Relaxed point defects in AlIn7As8 (F-43m)

Each is one defect in a periodic cell, named by the atoms that it adds and removes. Nearby atoms may have rearranged, and its site needn't be the most stable one. Unless it was free, the lattice is the bulk crystal's, which may come from another functional.

One interstitial As atom (Al4As33In28, charge +2, atomic moments summing to 0.5 μB), loosely relaxed in r2SCAN+rVV10:
65
Lattice="0 12.055 0 -12.055 0 0 0 0 12.055" pbc="T T T"
As -10.593 1.445 1.423
As -4.55 1.477 1.446
As -7.491 4.647 1.375
As -4.582 7.488 1.424
As -1.38 10.592 1.375
As -1.492 4.535 1.491
As -10.538 7.545 1.491
As -7.546 10.536 1.518
In -9.052 0.009 2.996
In -11.977 3.031 2.994
In -6.242 3.031 2.99
In -9.053 6.031 2.992
In -2.997 6.104 2.995
In -12.051 9.03 2.993
In -6.017 9.031 2.997
In -2.994 11.843 2.992
As -3.308 2.723 3.301
As -1.45 1.477 4.547
As -4.553 4.576 4.547
As -7.547 7.548 4.494
As -10.536 10.536 4.495
As -7.505 1.423 4.601
As -10.592 4.602 4.579
As -1.426 7.49 4.579
As -4.603 10.578 4.601
Al -6.014 0.013 6.011
In -9.049 3.031 6.015
Al -12.018 6.064 5.999
In -2.997 9.033 6.015
In -9.03 9.053 6.039
In -6.131 6.138 6.128
In -11.946 11.954 6.128
In -2.995 3.032 6.237
As -7.45 10.632 7.445
As -4.604 1.423 7.502
As -10.534 1.53 7.543
As -7.547 4.51 7.545
As -1.38 4.648 7.485
As -10.596 7.486 7.464
As -4.497 7.548 7.543
As -1.517 10.535 7.545
In -2.998 0.008 9.049
In -12.052 3.031 9.049
In -6.017 3.029 9.049
In -2.997 6.031 9.049
In -9.045 6.051 9.043
In -12.03 9.037 9.043
In -6.043 9.053 9.025
In -9.029 12.039 9.025
As -7.547 1.53 10.531
As -10.542 4.533 10.537
As -1.495 7.542 10.537
As -4.499 10.536 10.532
As -1.426 1.445 10.59
As -4.581 4.602 10.591
As -7.466 7.486 10.593
As -10.596 10.616 10.594
In -6.132 11.952 11.942
Al -12.019 0.024 12.016
In -9.054 3.03 12.047
In -2.994 3.033 11.975
In -12.039 6.045 12.038
Al -6.003 6.064 12.016
In -9.042 9.04 12.028
In -2.998 9.029 12.048
